Relaxed structures from a DFT study of these cases:
- a Ga vacancy with added H near the interface of amorphous SiO2 on amorphous InGaZnO4 (model 2)
- a Ga vacancy near the interface of amorphous SiO2 on amorphous InGaZnO4 (model 2)

They can include metastable forms and reference structures, such as a clean host or a free molecule. Learned potentials proposed many of the starting structures, and made any amorphous part.

A periodic cell (Ga19HIn20O150Si35Zn20, charge -1, net moment 1 μB), relaxed in r2SCAN:
245
Lattice="11 0 0 0 11 0 0 0 26.7144" pbc="T T T"
In 8.353 5.765 0.09
In 10.985 9.049 0.108
O 3.504 9.094 0.145
O 6.961 1.434 0.16
Zn 9.005 1.166 0.251
O 7.228 3.934 0.525
Zn 10.694 3.53 0.649
O 6.68 6.912 0.748
O 6.801 9.491 0.929
O 9.734 10.564 1.018
Zn 5.895 0.177 1.053
Ga 2.532 10.553 1.134
Zn 2.657 7.597 1.26
O 9.726 7.841 1.343
O 3.944 6.27 1.703
O 4.214 0.06 1.833
O 9.497 2.415 1.789
Zn 2.32 2.583 1.764
O 1.436 9.2 1.832
O 0.976 4.095 2.053
O 9.036 5.34 2.098
O 1.609 0.876 2.184
In 8.48 9.253 2.311
Zn 10.685 6.558 2.377
Zn 10.541 0.759 2.479
In 7.866 3.445 2.605
In 5.704 6.68 2.615
O 1.471 6.858 2.949
O 3.536 3.368 2.954
In 2.828 5.277 3.22
O 6.572 2.014 3.384
O 7.449 7.654 3.479
Ga 4.542 10.285 3.513
O 8.918 10.854 3.568
O 6.724 5.078 3.662
Ga 1.603 8.612 3.665
O 3.509 8.779 3.722
O 6.35 10.214 3.765
In 0.048 3.653 3.862
Ga 8.463 5.989 3.857
Zn 4.784 2.423 4.051
Zn 1.895 0.867 4.314
O 0.133 1.67 4.258
O 9.107 4.078 4.42
O 4.423 6.292 4.426
O 10.053 6.725 4.428
O 3.841 0.652 4.53
Ga 7.332 0.692 4.474
O 0.889 10.048 4.634
O 1.53 4.683 5.102
Zn 6.856 8.694 5.14
Zn 10.068 0.126 5.188
Ga 5.701 5.162 5.359
O 1.765 7.812 5.545
Ga 3.695 7.753 5.471
O 4.522 3.685 5.601
O 8.612 1.362 5.689
O 5.018 9.04 5.973
In 0.215 6.376 6.147
O 6.625 6.731 6.148
O 8.291 9.58 6.096
Ga 2.743 3.668 6.188
O 6.158 1.001 6.25
O 2.334 1.852 6.274
In 8.996 3.267 6.45
O 6.989 4.221 6.448
Ga 1.068 9.519 6.485
In 4.288 0.109 6.564
O 10.994 0.025 6.958
O 3.941 6.706 7.025
O 9.505 5.325 7.133
Zn 7.827 0.415 7.332
O 2.677 9.9 7.274
Ga 0.899 1.538 7.445
Zn 6.115 2.696 7.358
O 10.879 3.064 7.411
Ga 7.679 5.783 7.38
O 10.827 8.345 7.418
Zn 5.544 7.745 7.514
Ga 9.003 8.841 7.586
O 2.787 4.191 7.938
O 7.995 2.305 8.171
O 1.032 6.131 8.172
Ga 2.959 6.032 8.408
O 8.165 7.402 8.371
O 4.464 0.575 8.625
Zn 10.949 4.556 8.668
O 8.361 10.147 8.779
O 1.734 1.541 9.097
Zn 3.321 2.696 9.056
O 5.313 3.085 9.073
O 7.164 5.216 9.13
O 5.432 8.753 9.059
Ga 0.634 7.848 9.215
In 3.549 9.695 9.19
O 2.538 7.759 9.531
O 4.258 5.89 9.767
Ga 8.689 6.186 9.841
Ga 8.584 2.718 9.854
Ga 5.592 4.651 10.028
O 0.507 9.621 9.961
Zn 9.829 10.618 10.011
O 10.005 1.558 10.073
O 9.488 4.407 10.169
O 10.307 7.101 10.228
In 7.022 8.976 10.328
Ga 0.719 2.023 10.525
In 5.141 1.25 10.56
O 0.988 3.866 10.833
O 3.827 2.788 10.995
O 3.511 10.602 11.082
O 7.387 2.154 11.155
H 1.875 4.104 11.191
Ga 3.67 7.04 11.187
O 7.879 7.16 11.188
O 6.109 10.607 11.378
O 8.739 9.774 11.494
In 1.563 10.092 11.705
O 5.901 4.76 11.843
O 5.279 7.852 11.923
O 0.866 1.059 12.046
Zn 10.529 4.716 11.964
O 2.815 5.696 12.142
In 9.683 7.996 12.245
O 2.671 8.294 12.28
In 7.659 0.398 12.493
Zn 6.94 3.38 12.709
In 6.738 6.436 12.788
In 4.362 9.603 12.84
O 10.747 6.345 12.882
Zn 1.536 6.857 13.137
O 0.227 9.192 13.194
O 2.99 3.039 13.262
O 6.225 1.819 13.541
O 8.178 4.706 13.505
O 10.45 3.46 13.605
In 1.171 2.143 13.739
In 3.651 4.857 13.826
O 8.2 7.606 13.828
O 2.431 10.491 13.801
O 9.067 0.675 13.877
O 5.668 10.435 14.201
O 5.362 6.09 14.377
Si 1.126 9.792 14.436
Si 9.259 4.063 14.566
Si 5.661 0.942 14.795
O 2.335 6.238 14.982
O 0.218 10.941 15.139
Si 9.586 10.95 15.195
O 4.198 1.393 15.313
O 8.364 3.001 15.416
Si 8.166 8.097 15.366
O 8.921 9.503 15.411
O 4.039 8.132 15.485
O 1.417 8.64 15.522
O 1.699 2.51 15.628
Si 5.311 7.133 15.643
O 9.898 4.988 15.763
O 6.594 8.073 15.775
Si 2.552 7.558 15.894
O 6.666 1.119 16.074
Si 3.216 2.405 16.078
O 3.986 3.913 16.067
O 9.255 0.787 16.533
Si 8.048 1.847 16.498
O 8.878 7.209 16.498
O 5.113 6.177 16.933
Si 9.414 5.813 17.071
Si 4.676 4.682 17.35
O 2.547 7.454 17.508
O 3.134 1.978 17.63
O 5.944 3.859 17.859
O 8.249 5.063 17.91
O 8.027 2.424 18.009
O 10.563 6.147 18.162
O 0.744 0.779 18.379
Si 7.42 3.821 18.515
O 3.651 4.764 18.583
Si 2.016 1.768 18.753
Si 2.6 7.883 19.062
O 1.386 3.164 19.27
O 3.007 9.426 19.342
O 9.854 9.78 19.257
Si 10.87 0.041 19.538
Si 10.887 6.544 19.701
O 1.168 7.519 19.706
O 2.9 1.049 19.916
O 3.682 7.018 19.88
O 7.385 3.849 20.132
Si 3.825 5.428 20.055
O 9.975 1.135 20.358
Si 2.586 10.555 20.44
O 0.158 5.156 20.517
O 9.742 7.433 20.453
Si 9.323 8.99 20.617
O 0.988 10.453 20.569
Si 1.288 3.994 20.653
O 5.279 5.241 20.672
O 2.694 4.742 20.979
O 7.735 9.042 20.999
Si 6.494 4.448 21.349
Si 9.435 0.595 21.796
O 1.035 2.891 21.812
O 9.864 9.984 21.844
O 7.812 0.542 21.9
O 3.24 10.411 21.887
O 5.845 3.272 22.25
O 7.343 5.473 22.241
Si 7.279 10.02 22.244
O 5.69 9.886 22.34
O 10.067 1.536 22.942
Si 4.396 10.601 22.979
Si 0.485 2.289 23.197
O 4.819 1.119 23.324
O 9.611 4.992 23.419
O 8.799 7.403 23.385
Si 8.244 5.875 23.52
Si 5.274 2.635 23.601
O 7.878 9.75 23.735
O 1.392 1.237 24.055
O 3.929 3.372 24.192
O 0.476 3.503 24.248
O 0.924 6.031 24.31
O 3.868 9.918 24.337
Si 8.875 8.657 24.411
Si 10.767 4.911 24.522
O 6.428 2.787 24.746
O 3.209 7.37 24.826
O 7.523 5.623 24.915
O 10.316 9.144 24.873
Si 2.047 6.399 25.419
Si 3.987 8.693 25.377
O 5.574 8.37 25.47
Si 1.193 1.293 25.681
Si 3.449 3.539 25.728
O 8.149 8.171 25.809
O 2.751 4.981 25.927
O 10.21 4.923 26.066
O 10.768 1.856 26.207
O 2.361 2.392 26.276
O 1.52 10.836 26.291
Si 6.35 2.891 26.37
O 1.297 7.168 26.624
Si 6.727 8.267 26.569
O 4.75 3.185 26.671

A periodic cell (Ga19HIn20O150Si35Zn20, charge -1, net moment 1 μB), relaxed in r2SCAN:
245
Lattice="11 0 0 0 11 0 0 0 26.7144" pbc="T T T"
O 6.986 1.445 0.145
In 8.387 5.785 0.099
In 10.993 9.04 0.088
O 3.507 9.068 0.146
Zn 9.026 1.159 0.238
O 7.245 3.952 0.529
Zn 10.717 3.521 0.648
O 6.697 6.923 0.74
O 6.811 9.504 0.92
O 9.746 10.551 1.008
Zn 5.925 0.208 1.073
Ga 2.539 10.535 1.118
Zn 2.656 7.577 1.26
O 9.727 7.817 1.31
O 3.947 6.253 1.699
O 4.224 0.046 1.807
O 9.513 2.404 1.778
Zn 2.347 2.563 1.772
O 1.439 9.185 1.825
O 1 4.073 2.056
O 9.06 5.332 2.097
O 1.615 0.861 2.162
In 8.49 9.241 2.297
Zn 10.69 6.558 2.376
Zn 10.545 0.744 2.472
In 7.882 3.435 2.595
In 5.711 6.669 2.597
O 3.571 3.359 2.944
O 1.477 6.843 2.95
In 2.834 5.256 3.222
O 6.575 1.987 3.326
O 7.46 7.644 3.46
Ga 4.542 10.27 3.485
O 6.729 5.068 3.638
O 8.925 10.837 3.563
Ga 1.606 8.597 3.663
O 3.513 8.766 3.722
O 6.347 10.199 3.752
In 0.057 3.64 3.864
Ga 8.47 5.974 3.852
Zn 4.803 2.405 4.052
O 0.144 1.653 4.248
Zn 1.893 0.839 4.292
O 9.114 4.061 4.407
O 4.426 6.281 4.42
O 10.056 6.727 4.42
O 3.831 0.639 4.487
Ga 7.329 0.689 4.455
O 0.887 10.031 4.625
O 1.551 4.647 5.104
Zn 6.849 8.691 5.115
Zn 10.069 0.14 5.194
Ga 5.706 5.154 5.331
Ga 3.698 7.74 5.471
O 4.53 3.67 5.616
O 1.766 7.799 5.553
O 8.603 1.355 5.677
O 5.014 9.029 5.991
In 0.2 6.348 6.146
O 6.641 6.739 6.097
O 8.246 9.603 6.108
O 6.124 1.047 6.16
Ga 2.754 3.627 6.214
O 2.381 1.805 6.29
O 6.998 4.224 6.403
In 4.263 0.136 6.531
In 9.008 3.244 6.46
Ga 1.063 9.506 6.479
O 0.003 0.016 6.954
O 3.951 6.688 7.025
O 9.504 5.295 7.08
Zn 7.739 0.413 7.311
Zn 6.044 2.744 7.298
Ga 7.706 5.789 7.313
O 2.666 9.918 7.274
O 10.898 3.016 7.403
O 10.81 8.359 7.425
Ga 0.949 1.5 7.475
Zn 5.58 7.723 7.484
Ga 8.986 8.852 7.576
O 2.716 4.216 7.94
O 7.937 2.29 8.148
O 0.998 6.147 8.149
O 8.194 7.383 8.341
Ga 2.913 6.062 8.383
O 4.79 0.271 8.558
Zn 0.114 4.441 8.742
O 8.28 10.12 8.787
O 5.206 3.078 9.015
O 7.095 5.261 9.04
O 1.761 1.49 9.135
In 3.604 9.609 9.132
Ga 0.591 7.817 9.209
O 5.37 8.444 9.178
Zn 3 3.096 9.463
O 2.515 7.737 9.52
Ga 8.556 2.706 9.82
O 4.108 5.746 9.826
Ga 8.659 6.137 9.812
Ga 5.596 4.645 9.94
O 0.411 9.555 10.039
Zn 9.754 10.572 10.014
O 9.919 1.488 10.091
O 9.373 4.386 10.161
O 10.299 7.022 10.233
In 5.262 1.293 10.31
In 6.997 8.936 10.318
Ga 0.626 2.022 10.489
O 0.957 3.835 10.489
O 3.455 10.496 11.007
O 7.305 2.123 11.082
O 3.812 2.528 11.103
Ga 3.731 7.064 11.122
O 7.863 7.123 11.17
O 6.05 10.596 11.333
O 8.696 9.737 11.529
In 1.532 10.15 11.684
O 5.893 4.769 11.758
Zn 10.782 4.763 11.757
O 5.294 7.85 11.942
H 3.491 2.807 12.021
O 0.876 1.125 12.06
In 9.656 7.946 12.207
O 2.706 8.272 12.239
O 2.801 5.899 12.307
In 7.584 0.391 12.466
Zn 6.914 3.395 12.633
In 4.421 9.669 12.748
O 10.758 6.308 12.845
In 6.726 6.407 12.788
Zn 1.436 7.076 13.197
O 2.852 3.343 13.298
O 0.342 9.05 13.268
O 6.223 1.865 13.52
O 10.412 3.536 13.536
O 8.08 4.731 13.522
In 1.098 2.279 13.736
O 2.482 10.485 13.732
O 9.007 0.712 13.822
O 8.202 7.587 13.827
In 3.532 5.049 14.088
O 5.664 10.491 14.184
O 5.33 6.184 14.415
Si 1.18 9.864 14.446
Si 9.234 4.122 14.514
Si 5.66 1.002 14.774
O 0.214 0.054 14.978
O 2.228 6.458 15.061
Si 9.58 10.994 15.116
O 4.193 1.498 15.259
Si 8.202 8.123 15.349
O 8.997 9.511 15.332
O 8.403 3.029 15.396
O 1.679 2.524 15.64
O 4.07 8.22 15.589
O 9.883 5.049 15.714
Si 5.338 7.216 15.693
O 1.495 8.896 15.696
O 6.634 8.14 15.791
Si 2.564 7.733 16.008
O 6.656 1.177 16.059
Si 3.196 2.448 16.083
O 3.936 3.992 16.114
O 9.249 0.793 16.478
Si 8.061 1.878 16.465
O 8.904 7.261 16.509
O 5.14 6.227 16.965
Si 9.428 5.846 17.051
Si 4.686 4.739 17.39
O 3.146 1.989 17.625
O 2.572 7.513 17.6
O 5.951 3.885 17.848
O 8.263 5.088 17.887
O 8.044 2.45 17.981
O 10.585 6.161 18.147
O 0.753 0.793 18.383
Si 7.436 3.844 18.496
O 3.666 4.817 18.622
Si 2.023 1.786 18.751
Si 2.6 7.916 19.161
O 9.878 9.785 19.249
O 1.395 3.188 19.256
O 3.018 9.453 19.432
Si 10.871 0.061 19.543
Si 10.879 6.552 19.698
O 1.153 7.539 19.755
O 2.911 1.085 19.92
O 3.669 7.037 19.979
O 7.394 3.875 20.113
Si 3.824 5.445 20.112
O 9.95 1.145 20.345
O 9.714 7.434 20.426
O 0.151 5.16 20.507
Si 2.584 10.612 20.489
Si 9.314 8.996 20.599
O 0.986 10.513 20.599
Si 1.28 3.997 20.652
O 5.282 5.242 20.708
O 2.684 4.736 21.005
O 7.723 9.055 20.971
Si 6.513 4.446 21.353
Si 9.42 0.599 21.786
O 1.014 2.878 21.792
O 9.851 9.988 21.828
O 7.797 0.546 21.886
O 3.226 10.501 21.94
O 5.878 3.249 22.238
O 7.359 5.465 22.248
Si 7.266 10.023 22.225
O 5.675 9.886 22.322
O 10.058 1.531 22.935
Si 4.413 10.617 23.009
Si 0.481 2.279 23.187
O 4.884 1.113 23.38
O 9.629 4.997 23.415
O 8.809 7.411 23.37
Si 8.264 5.882 23.523
Si 5.316 2.643 23.61
O 7.871 9.75 23.712
O 1.392 1.227 24.037
O 3.961 3.376 24.182
O 0.485 3.495 24.233
O 0.944 6.02 24.298
Si 8.878 8.668 24.394
O 3.877 9.915 24.35
Si 10.783 4.905 24.518
O 6.472 2.83 24.744
O 3.224 7.359 24.816
O 7.554 5.64 24.923
O 10.32 9.158 24.852
Si 2.063 6.388 25.41
Si 3.997 8.681 25.379
O 5.584 8.365 25.464
Si 1.21 1.283 25.668
Si 3.469 3.53 25.718
O 8.156 8.194 25.795
O 2.765 4.97 25.917
O 10.231 4.914 26.063
O 10.788 1.849 26.197
O 2.385 2.376 26.254
O 1.534 10.822 26.271
Si 6.377 2.907 26.369
O 1.306 7.158 26.61
Si 6.738 8.279 26.563
O 4.772 3.18 26.66

A periodic cell (Ga19HIn20O150Si35Zn20), relaxed in r2SCAN:
245
Lattice="11 0 0 0 11 0 0 0 26.7144" pbc="T T T"
O 4.733 3.217 0.004
In 8.366 5.848 0.119
In 10.969 9.085 0.089
O 3.46 9.159 0.066
O 6.967 1.507 0.213
Zn 9.004 1.22 0.268
O 7.208 4.016 0.579
Zn 10.703 3.576 0.659
O 6.629 6.965 0.721
O 6.782 9.541 0.917
Zn 5.874 0.224 1.026
O 9.724 10.603 1.022
Ga 2.51 10.591 1.108
Zn 2.654 7.656 1.237
O 9.697 7.87 1.317
O 3.913 6.323 1.715
O 4.196 0.081 1.81
O 9.511 2.471 1.82
Zn 2.328 2.611 1.794
O 1.441 9.227 1.829
O 0.987 4.13 2.072
O 9.037 5.393 2.128
O 1.596 0.905 2.182
In 8.46 9.306 2.295
Zn 10.662 6.627 2.396
Zn 10.533 0.793 2.486
In 7.866 3.497 2.623
In 5.689 6.713 2.601
O 3.518 3.404 3.012
O 1.442 6.9 2.979
In 2.795 5.317 3.217
O 6.569 2.073 3.399
O 7.43 7.702 3.456
Ga 4.53 10.329 3.492
O 8.912 10.9 3.574
O 6.713 5.129 3.673
Ga 1.602 8.652 3.669
O 3.508 8.817 3.741
O 6.335 10.266 3.768
In 0.021 3.681 3.859
Ga 8.446 6.045 3.876
Zn 4.788 2.461 4.088
Zn 1.89 0.895 4.295
O 0.133 1.703 4.277
O 4.404 6.322 4.441
O 3.828 0.686 4.517
Ga 7.334 0.744 4.466
O 9.1 4.132 4.459
O 10.02 6.8 4.462
O 0.885 10.081 4.643
O 1.504 4.713 5.129
Zn 6.83 8.744 5.106
Zn 10.061 0.186 5.206
Ga 5.691 5.209 5.358
Ga 3.688 7.787 5.478
O 1.764 7.85 5.58
O 8.599 1.414 5.711
O 4.526 3.718 5.665
O 5.004 9.082 6.006
O 6.634 6.801 6.128
O 8.254 9.636 6.071
O 6.111 1.092 6.23
Ga 2.732 3.695 6.193
In 0.192 6.391 6.157
O 2.358 1.877 6.274
In 8.985 3.322 6.496
O 6.96 4.286 6.47
Ga 1.068 9.552 6.489
In 4.265 0.166 6.561
O 0.006 0.065 6.978
O 3.954 6.748 7.054
O 9.479 5.378 7.185
Zn 7.745 0.485 7.315
O 2.665 9.958 7.313
Ga 0.933 1.577 7.443
Zn 6.007 2.788 7.366
Ga 7.666 5.851 7.365
O 10.799 8.383 7.411
O 10.877 3.094 7.467
Zn 5.56 7.806 7.499
Ga 8.985 8.882 7.529
O 2.726 4.257 7.938
O 7.883 2.372 8.172
O 1.03 6.206 8.184
Ga 2.946 6.08 8.399
O 8.132 7.485 8.408
O 4.714 0.389 8.636
O 8.336 10.198 8.73
Zn 0.139 4.518 8.808
O 1.812 1.588 9.093
O 7.081 5.3 9.105
O 5.172 3.073 9.171
Ga 0.587 7.848 9.198
O 5.365 8.541 9.195
In 3.584 9.689 9.183
Zn 3.131 3.026 9.353
O 2.542 7.77 9.607
Ga 8.542 2.728 9.83
Ga 8.664 6.158 9.85
O 9.944 1.544 9.95
O 4.102 5.749 9.882
O 0.525 9.604 9.937
Zn 9.87 10.618 9.913
Ga 5.603 4.675 10.042
O 10.277 7.089 10.227
In 7.125 8.967 10.162
O 9.338 4.4 10.279
Ga 0.623 2.109 10.394
In 5.211 1.247 10.489
O 0.957 3.916 10.606
O 7.368 2.056 11.124
Ga 3.612 7.107 11.138
O 3.494 10.626 11.097
O 7.843 7.163 11.194
O 3.866 2.801 11.287
O 6.117 10.501 11.35
O 8.805 9.753 11.412
H 2.365 4.974 11.615
In 1.536 10.101 11.695
O 0.786 1.057 11.854
Zn 10.608 4.628 11.944
O 5.995 4.689 11.855
O 5.194 7.709 11.968
O 2.716 5.69 12.188
In 9.653 7.942 12.231
In 7.708 0.314 12.422
O 2.674 8.339 12.372
O 3.319 2.952 12.633
Zn 7.043 3.303 12.731
In 4.513 9.576 12.679
O 10.776 6.296 12.845
In 6.694 6.408 12.779
O 0.208 9.18 13.206
Zn 1.43 7.05 13.282
O 6.257 1.704 13.457
In 1.453 1.999 13.513
O 10.642 3.228 13.601
O 8.314 4.385 13.699
O 8.237 7.39 13.844
In 3.582 4.821 13.924
O 2.064 10.913 13.864
O 8.543 10.899 14.172
O 5.483 10.384 14.252
O 5.306 6.052 14.395
Si 0.94 9.922 14.486
Si 5.62 0.91 14.727
Si 9.472 3.739 14.657
O 2.312 3.323 14.875
O 2.345 6.331 14.96
O 4.141 1.465 15.145
O 10.915 10.842 15.314
Si 8.194 7.69 15.44
O 1.511 8.765 15.446
O 4.075 8.183 15.48
Si 9.337 10.463 15.466
O 8.759 2.565 15.561
Si 5.304 7.148 15.638
O 6.629 8.032 15.71
O 10.163 4.693 15.822
O 9.229 8.872 15.756
Si 3.359 2.621 15.905
Si 2.585 7.655 15.887
O 6.501 1.221 16.054
O 4.383 3.88 16.155
O 8.499 6.495 16.473
Si 7.979 1.587 16.598
O 8.82 0.228 16.782
O 5.069 6.282 16.978
O 2.544 2.091 17.147
Si 9.591 5.494 17.118
Si 4.944 4.748 17.426
O 2.517 7.523 17.487
O 6.367 4.218 17.86
O 10.648 6.315 18.047
O 7.86 2.158 18.107
O 8.902 4.534 18.215
O 0.522 0.827 18.27
Si 1.815 1.798 18.538
O 3.877 4.581 18.611
Si 7.643 3.647 18.661
Si 2.632 7.874 19.064
O 1.317 3.176 19.203
O 9.835 9.769 19.259
O 3.089 9.393 19.381
Si 10.797 0.064 19.509
O 2.91 1.039 19.465
Si 10.912 6.59 19.642
O 1.204 7.551 19.73
O 3.711 6.921 19.776
Si 3.881 5.35 20.051
O 7.409 3.705 20.252
Si 2.628 10.663 20.285
O 9.924 1.149 20.354
O 0.161 5.179 20.425
O 9.75 7.435 20.417
O 1.031 10.569 20.455
Si 1.257 3.993 20.6
Si 9.318 8.985 20.622
O 5.307 5.206 20.737
O 2.689 4.693 20.91
O 7.734 9.033 21.007
Si 6.504 4.385 21.419
O 3.303 10.775 21.732
Si 9.419 0.597 21.8
O 0.997 2.902 21.77
O 9.889 9.995 21.825
O 7.798 0.538 21.891
Si 7.246 10.025 22.227
O 5.82 3.219 22.3
O 7.34 5.432 22.287
O 5.652 9.913 22.279
O 10.056 1.548 22.935
Si 4.376 10.659 22.925
Si 0.472 2.311 23.179
O 9.617 5.016 23.427
O 8.777 7.418 23.379
O 4.878 1.085 23.495
Si 8.245 5.885 23.545
Si 5.279 2.632 23.683
O 7.843 9.759 23.716
O 1.377 1.267 24.05
O 3.92 3.369 24.233
O 0.479 3.528 24.227
O 3.739 9.837 24.155
O 0.929 6.048 24.316
Si 8.847 8.678 24.399
Si 10.77 4.932 24.53
O 6.436 2.864 24.806
O 3.234 7.337 24.841
O 10.287 9.171 24.859
O 7.541 5.652 24.95
Si 3.95 8.723 25.308
Si 2.043 6.407 25.434
O 5.555 8.489 25.432
Si 1.164 1.33 25.676
Si 3.433 3.552 25.764
O 8.118 8.21 25.801
O 2.72 4.985 25.963
O 10.212 4.953 26.075
O 10.746 1.908 26.204
O 2.348 2.397 26.297
O 1.465 10.867 26.287
Si 6.344 2.961 26.427
Si 6.69 8.325 26.547
O 1.289 7.203 26.621

A periodic cell (Ga19HIn20O150Si35Zn20), relaxed in r2SCAN:
245
Lattice="11 0 0 0 11 0 0 0 26.7144" pbc="T T T"
O 4.742 3.219 0.004
In 8.397 5.876 0.137
In 10.983 9.078 0.077
O 3.469 9.163 0.065
O 6.976 1.517 0.222
Zn 9.011 1.208 0.264
Zn 10.702 3.568 0.647
O 7.215 4.03 0.585
O 6.649 6.984 0.727
O 6.777 9.553 0.923
Zn 5.876 0.24 1.037
O 9.733 10.588 1.014
Ga 2.516 10.589 1.108
Zn 2.668 7.657 1.231
O 9.699 7.838 1.29
O 3.927 6.318 1.701
O 4.199 0.083 1.822
O 9.516 2.462 1.82
Zn 2.324 2.603 1.767
O 1.438 9.225 1.82
O 0.988 4.126 2.059
O 9.051 5.382 2.136
O 1.6 0.899 2.188
In 8.467 9.28 2.272
Zn 10.675 6.611 2.389
Zn 10.544 0.779 2.474
In 7.863 3.491 2.612
In 5.697 6.708 2.598
O 3.515 3.39 2.987
O 1.452 6.894 2.961
In 2.801 5.306 3.19
O 6.569 2.057 3.393
O 7.441 7.693 3.46
Ga 4.527 10.316 3.501
O 8.915 10.874 3.549
O 6.719 5.122 3.672
Ga 1.603 8.646 3.658
O 3.506 8.803 3.722
In 0.019 3.665 3.838
O 6.333 10.251 3.781
Ga 8.455 6.037 3.876
Zn 4.78 2.443 4.065
Zn 1.889 0.893 4.307
O 0.122 1.69 4.274
Ga 7.349 0.718 4.428
O 9.101 4.124 4.45
O 4.402 6.308 4.43
O 3.833 0.672 4.54
O 10.031 6.786 4.463
O 0.887 10.071 4.639
O 1.496 4.713 5.106
Zn 6.843 8.724 5.121
Zn 10.053 0.146 5.182
Ga 5.688 5.191 5.352
Ga 3.681 7.759 5.47
O 4.523 3.704 5.617
O 1.762 7.838 5.563
O 8.587 1.397 5.677
O 4.997 9.057 5.973
Ga 2.727 3.696 6.149
O 6.611 6.781 6.142
O 8.289 9.61 6.065
In 0.215 6.386 6.152
O 6.117 1.044 6.31
O 2.308 1.883 6.264
In 8.963 3.313 6.456
O 6.964 4.272 6.474
Ga 1.067 9.54 6.487
In 4.287 0.099 6.568
O 10.977 0.044 6.96
O 3.924 6.729 7.057
O 9.476 5.387 7.198
Zn 7.8 0.457 7.297
O 2.667 9.928 7.306
Ga 0.853 1.589 7.407
Zn 6.078 2.752 7.388
O 10.832 3.115 7.443
Ga 7.648 5.848 7.384
O 10.826 8.351 7.419
Zn 5.513 7.789 7.511
Ga 9.014 8.871 7.541
O 2.817 4.16 7.918
O 7.949 2.346 8.164
O 1.042 6.136 8.207
Ga 2.961 5.977 8.409
O 8.115 7.497 8.402
O 4.39 0.655 8.676
Zn 10.882 4.601 8.738
O 8.389 10.208 8.728
Zn 3.38 2.549 8.873
O 5.401 8.836 9.037
O 1.711 1.597 9.055
O 7.079 5.315 9.123
O 5.29 3.071 9.18
Ga 0.608 7.834 9.222
In 3.502 9.737 9.227
O 2.521 7.777 9.62
Ga 8.551 2.718 9.84
O 4.168 5.827 9.844
Ga 8.635 6.206 9.861
O 0.531 9.62 9.926
Zn 9.885 10.651 9.944
O 9.987 1.587 10.02
Ga 5.579 4.676 10.062
O 9.359 4.418 10.227
O 10.257 7.114 10.23
In 7.112 9.029 10.151
Ga 0.685 2.108 10.451
In 5.219 1.281 10.596
O 0.83 3.945 10.842
O 7.398 2.063 11.15
O 3.467 10.629 11.138
O 3.847 2.784 11.246
H 1.692 4.307 11.154
Ga 3.492 7.042 11.19
O 7.814 7.225 11.187
O 8.786 9.787 11.422
O 6.107 10.53 11.351
In 1.493 10.079 11.726
O 0.887 1.071 11.893
O 6.04 4.708 11.867
O 5.123 7.769 11.876
Zn 10.317 4.622 12.171
O 2.658 5.681 12.158
In 9.628 7.982 12.267
O 2.602 8.357 12.422
In 7.685 0.303 12.48
O 3.408 2.871 12.636
Zn 7.104 3.331 12.742
In 6.585 6.521 12.725
In 4.423 9.563 12.727
O 10.706 6.338 12.9
O 0.095 9.291 13.201
Zn 1.457 6.884 13.268
O 6.27 1.755 13.483
O 8.618 4.271 13.529
In 1.6 1.94 13.589
O 10.802 3.073 13.78
In 3.572 4.811 13.759
O 8.157 7.404 13.849
O 2.067 10.854 13.931
O 8.592 0.017 14.22
O 5.568 10.386 14.18
O 5.297 6.033 14.362
Si 0.894 9.888 14.509
Si 5.634 0.902 14.721
Si 9.596 3.651 14.718
O 2.472 3.356 14.893
O 2.345 6.253 15.001
O 4.137 1.385 15.145
O 4.029 8.175 15.411
O 1.427 8.655 15.385
O 10.921 10.787 15.421
Si 8.142 7.677 15.456
Si 9.325 10.497 15.524
O 8.674 2.641 15.612
Si 5.235 7.112 15.616
O 10.235 4.669 15.848
O 6.577 7.961 15.776
O 9.112 8.91 15.78
Si 3.461 2.603 15.936
Si 2.55 7.612 15.862
O 6.492 1.171 16.065
O 4.598 3.705 16.28
O 8.541 6.466 16.442
Si 7.933 1.617 16.637
O 8.831 0.297 16.837
O 4.898 6.245 16.926
O 2.556 2.086 17.129
Si 9.639 5.491 17.12
Si 4.981 4.738 17.468
O 2.503 7.589 17.473
O 6.469 4.5 17.955
O 10.669 6.349 18.046
O 7.724 2.229 18.118
O 9.002 4.498 18.225
O 0.542 0.841 18.27
Si 1.841 1.807 18.528
Si 7.674 3.729 18.691
O 3.928 4.52 18.661
Si 2.647 7.885 19.053
O 1.346 3.185 19.2
O 9.856 9.779 19.255
O 3.114 9.394 19.407
Si 10.816 0.077 19.504
O 2.932 1.044 19.458
Si 10.933 6.605 19.643
O 3.732 6.908 19.727
O 1.231 7.554 19.744
Si 3.896 5.348 20.065
O 9.932 1.161 20.342
O 7.455 3.766 20.287
Si 2.646 10.675 20.288
O 0.166 5.185 20.416
O 9.77 7.448 20.42
O 1.047 10.586 20.457
Si 1.268 4.004 20.594
Si 9.335 8.998 20.616
O 5.304 5.231 20.792
O 2.688 4.718 20.922
O 7.749 9.042 21
Si 6.518 4.415 21.445
O 3.314 10.804 21.738
Si 9.425 0.611 21.787
O 1.004 2.912 21.765
O 9.898 10.011 21.821
O 7.803 0.551 21.875
Si 7.255 10.037 22.213
O 5.852 3.221 22.306
O 7.33 5.466 22.329
O 5.66 9.92 22.27
O 10.059 1.559 22.927
Si 4.391 10.67 22.924
Si 0.477 2.318 23.17
O 9.619 5.027 23.437
O 8.796 7.438 23.392
O 4.908 1.087 23.507
Si 8.257 5.91 23.568
Si 5.304 2.636 23.685
O 7.851 9.781 23.706
O 1.381 1.271 24.042
O 3.939 3.37 24.23
O 0.481 3.529 24.227
O 3.751 9.846 24.153
O 0.939 6.05 24.311
Si 8.856 8.708 24.398
Si 10.779 4.936 24.53
O 6.456 2.879 24.812
O 3.242 7.345 24.835
O 10.298 9.2 24.854
O 7.563 5.685 24.98
Si 3.958 8.73 25.303
Si 2.055 6.409 25.426
O 5.561 8.491 25.43
Si 1.173 1.33 25.667
Si 3.446 3.555 25.758
O 8.126 8.255 25.804
O 2.734 4.988 25.955
O 10.23 4.958 26.079
O 10.752 1.901 26.203
O 2.355 2.402 26.29
O 1.48 10.872 26.283
Si 6.356 2.973 26.431
Si 6.696 8.34 26.545
O 1.301 7.205 26.614
